Relaxed structures from a DFT study of an N vacancy in a stack of monoclinic HfO2(010) between TiN(001) electrodes with 7.5 more O per nm²

They can include metastable forms and reference structures, such as a clean host or a free molecule. Learned potentials proposed many of the starting structures, and made any amorphous part.

A periodic cell (Hf56N59O128Ti60), relaxed in r2SCAN:
303
Lattice="10.59 0 0 3.6134 10.0883 0 0.1705 -0.6816 30.7804" pbc="T T T"
Ti 1.58 4.243 0.034
Ti 12.762 8.48 0.047
Ti 3.895 5.969 0.051
N 8.29 7.232 0.13
Ti 3.294 1.714 0.162
N 10.092 4.833 0.22
N 5.964 5.471 0.249
N 9.579 0.375 0.338
N 1.228 2.158 0.318
N 7.588 3.087 0.329
N 3.598 3.851 0.298
N 12.434 6.373 0.258
N 4.269 7.976 0.337
N 10.704 8.884 0.26
N 6.59 9.698 0.346
N 5.311 1.415 0.351
Ti 8.324 7.221 2.027
Ti 10.033 4.713 2.147
Ti 7.711 3.007 2.232
Ti 9.465 0.491 2.293
N 7.401 0.903 2.258
Ti 5.35 1.345 2.332
N 3.273 1.746 2.345
Ti 1.182 2.175 2.308
N 12.104 4.274 2.267
N 8.023 5.151 2.317
Ti 5.998 5.535 2.284
N 3.912 5.942 2.305
Ti 12.415 6.368 2.311
N 12.743 8.468 2.32
Ti 10.651 8.891 2.267
Ti 6.603 9.686 2.328
N 0.934 0.044 2.357
N 9.745 2.603 2.385
N 5.643 3.447 2.385
Ti 3.614 3.853 2.361
N 10.333 6.807 2.407
N 6.32 7.601 2.41
Ti 4.256 8.04 2.362
N 8.648 9.281 2.38
Ti 12.077 4.292 4.43
Ti 0.923 0.047 4.489
N 9.447 0.484 4.462
Ti 7.404 0.932 4.476
N 5.34 1.333 4.489
Ti 3.281 1.727 4.459
N 1.216 2.169 4.46
Ti 9.748 2.627 4.464
N 7.709 3.007 4.484
Ti 5.653 3.4 4.493
N 3.584 3.851 4.469
N 10.055 4.7 4.457
Ti 8.031 4.976 4.482
N 6.013 5.547 4.478
Ti 3.883 5.957 4.474
N 12.425 6.37 4.475
Ti 10.473 6.743 4.466
Ti 6.196 7.661 4.514
N 4.215 8.052 4.476
Ti 12.76 8.458 4.454
N 10.659 8.853 4.461
Ti 8.663 9.432 4.485
N 6.6 9.718 4.486
N 8.654 9.269 6.537
N 0.922 0.069 6.602
Ti 9.438 0.472 6.611
N 3.26 1.769 6.589
Ti 1.203 2.219 6.625
N 9.751 2.598 6.589
N 5.646 3.441 6.626
Ti 3.546 3.86 6.584
N 12.098 4.289 6.569
N 8.037 5.111 6.552
Ti 5.996 5.524 6.63
N 3.903 5.946 6.64
N 10.354 6.764 6.616
Ti 4.2 8.044 6.584
N 12.747 8.462 6.558
Ti 6.621 9.731 6.631
N 7.387 0.895 6.695
Ti 5.317 1.331 6.659
Ti 7.74 2.997 6.694
Ti 12.412 6.362 6.665
N 6.304 7.615 6.655
Ti 10.685 8.884 6.705
Ti 10.074 4.672 6.836
Ti 8.37 7.179 6.889
N 9.473 0.383 8.595
N 5.19 1.443 8.613
N 1.217 2.2 8.6
N 3.538 3.922 8.606
N 10.81 8.793 8.607
N 6.583 9.729 8.626
N 7.685 3.014 8.695
N 5.949 5.529 8.676
N 12.428 6.418 8.704
N 8.28 7.054 8.75
N 4.208 8.048 8.653
Ti 0.898 0.089 8.783
N 10.103 4.664 8.785
Ti 5.633 3.419 8.906
Ti 3.904 5.929 8.893
Ti 6.202 7.662 8.925
Ti 7.482 0.84 9.024
Ti 3.163 1.939 9.174
Ti 10.421 6.871 9.313
Ti 12.808 8.409 9.265
Ti 9.688 2.61 9.508
Ti 12.139 4.143 9.475
Ti 7.997 5.082 9.602
Ti 8.33 9.829 9.697
O 6.433 0.336 10.486
O 1.062 0.388 10.531
O 8.641 1.297 10.613
O 2.729 3.044 10.685
O 5.563 3.305 10.685
O 3.744 0.832 10.791
O 10.894 3.092 10.826
O 3.926 5.875 10.83
O 11.322 7.824 10.821
O 6.046 7.932 10.826
O 9.334 6.178 10.873
O 8.617 3.736 10.988
O 11.963 5.309 11.004
O 13.644 8.419 11.019
O 6.904 5.525 11.078
O 8.542 8.597 11.115
Hf 4.81 9.117 11.94
Hf 10.273 4.72 11.989
Hf 5.161 4.772 11.998
Hf 12.868 6.813 12.133
Hf 10.259 9.153 12.055
Hf 7.588 7.065 12.206
Hf 2.99 1.946 12.379
Hf 8.316 2.106 12.399
O 6.806 0.854 13.035
O 1.484 0.766 13.064
O 4.435 3.259 13.277
O 11.374 5.881 13.32
O 6.103 5.971 13.327
O 9.743 3.288 13.432
O 3.483 5.676 13.435
O 6.356 8.428 13.399
O 11.67 8.352 13.4
O 1.837 3.231 13.52
O 7.077 3.342 13.486
O 8.748 5.732 13.465
O 3.678 8.217 13.451
O 9.029 8.274 13.504
O 9.397 0.819 13.619
O 4.124 0.806 13.682
Hf 11.03 1.932 14.431
Hf 5.715 1.961 14.416
Hf 4.927 7.003 14.561
Hf 10.242 6.967 14.56
Hf 3.069 4.195 14.886
Hf 8.362 4.221 14.915
Hf 7.599 9.266 14.902
Hf 12.892 9.254 14.871
O 0.386 0.221 15.581
O 5.697 0.246 15.587
O 4.722 5.3 15.672
O 10.004 5.304 15.707
O 1.651 2.824 16.001
O 4.301 2.826 15.951
O 6.95 2.841 15.978
O 9.598 2.825 15.992
O 3.493 7.875 16.045
O 6.154 7.904 15.969
O 11.457 7.901 15.965
O 8.794 7.878 16.059
O 8.332 0.251 16.335
O 7.391 5.346 16.284
O 12.691 5.33 16.261
O 3.034 0.251 16.356
Hf 5.739 4.224 17.051
Hf 11.034 4.207 17.061
Hf 4.921 9.28 17.067
Hf 10.223 9.281 17.057
Hf 3.048 1.964 17.48
Hf 8.346 1.957 17.482
Hf 7.52 7.01 17.509
Hf 12.81 6.997 17.5
O 1.332 0.907 18.171
O 6.629 0.904 18.173
O 5.815 5.935 18.206
O 11.117 5.929 18.205
O 4.477 3.341 18.507
O 9.772 3.34 18.526
O 1.833 3.354 18.613
O 7.128 3.355 18.606
O 3.658 8.391 18.554
O 6.306 8.397 18.601
O 8.956 8.399 18.556
O 11.604 8.39 18.601
O 3.169 5.928 18.933
O 8.464 5.932 18.936
O 3.974 0.905 18.967
O 9.271 0.894 18.962
Hf 5.7 1.961 19.643
Hf 10.991 1.956 19.648
Hf 4.876 7.005 19.647
Hf 10.173 7.006 19.646
Hf 3.108 4.219 20.079
Hf 8.4 4.219 20.08
Hf 7.582 9.268 20.079
Hf 12.873 9.263 20.084
O 0.396 0.232 20.759
O 5.689 0.242 20.764
O 4.814 5.297 20.793
O 10.11 5.293 20.79
O 1.678 2.827 21.125
O 6.969 2.835 21.125
O 6.15 7.871 21.113
O 11.445 7.869 21.12
O 4.325 2.834 21.172
O 9.617 2.825 21.169
O 3.506 7.883 21.219
O 8.802 7.885 21.2
O 7.456 5.296 21.52
O 12.759 5.289 21.52
O 3.038 0.23 21.555
O 8.33 0.232 21.552
Hf 5.763 4.227 22.227
Hf 11.054 4.214 22.216
Hf 4.935 9.261 22.246
Hf 10.227 9.267 22.245
Hf 3.062 1.945 22.659
Hf 8.35 1.943 22.669
Hf 7.539 7.018 22.665
Hf 12.835 7 22.675
O 1.337 0.885 23.37
O 6.628 0.885 23.392
O 11.183 5.878 23.441
O 5.883 5.895 23.466
O 4.491 3.349 23.682
O 9.78 3.346 23.666
O 6.333 8.401 23.726
O 8.975 8.399 23.734
O 11.623 8.383 23.747
O 1.83 3.321 23.757
O 7.116 3.322 23.762
O 3.682 8.399 23.775
O 8.57 5.919 24.017
O 3.983 0.915 24.146
O 9.264 0.89 24.136
O 3.262 5.925 24.055
Hf 10.974 1.959 24.823
Hf 4.915 7.031 24.842
Hf 10.211 7.001 24.809
Hf 5.681 1.969 24.856
Hf 3.057 4.222 25.166
Hf 8.331 4.258 25.166
Hf 7.542 9.294 25.298
Hf 12.858 9.263 25.308
O 10.834 0.333 26.044
O 5.562 0.315 26.107
O 9.543 2.948 26.22
O 11.498 7.879 26.238
O 6.143 7.999 26.207
O 1.626 2.797 26.328
O 6.901 2.873 26.327
O 4.304 3.008 26.278
O 4.502 5.55 26.291
O 9.827 5.489 26.258
O 8.829 7.932 26.293
O 7.202 5.344 26.405
O 12.473 5.253 26.4
O 3.548 7.969 26.45
O 8.15 0.28 26.684
O 2.885 0.377 26.663
Hf 10.258 9.112 27.324
Hf 4.991 9.287 27.349
Hf 10.985 4.156 27.517
Hf 5.707 4.412 27.591
Hf 8.312 2.067 27.669
Hf 2.821 6.456 27.729
Hf 8.301 6.504 27.741
Hf 3.171 2.113 27.791
O 10.025 2.624 28.61
O 11.669 5.697 28.643
O 4.931 2.809 28.712
O 6.597 5.924 28.712
O 9.955 7.488 28.737
O 9.246 5.039 28.848
O 0.616 0.303 28.941
O 1.926 3.288 28.909
O 7.259 3.401 28.909
O 4.05 5.346 28.897
O 7.675 8.14 28.891
O 13.002 7.916 29.047
O 5.242 8.183 29.04
O 6.32 -0.161 29.109
O 3.309 0.747 29.193
O 8.528 0.787 29.23
Ti 10.232 1.4 30.037
Ti 10.591 6.125 30.128
Ti 6.41 7.092 30.231
Ti 8.887 8.625 30.206
Ti 8.203 4.322 30.415
Ti 5.764 2.823 30.463
Ti 4.803 9.292 30.56
Ti 7.485 0.286 30.697
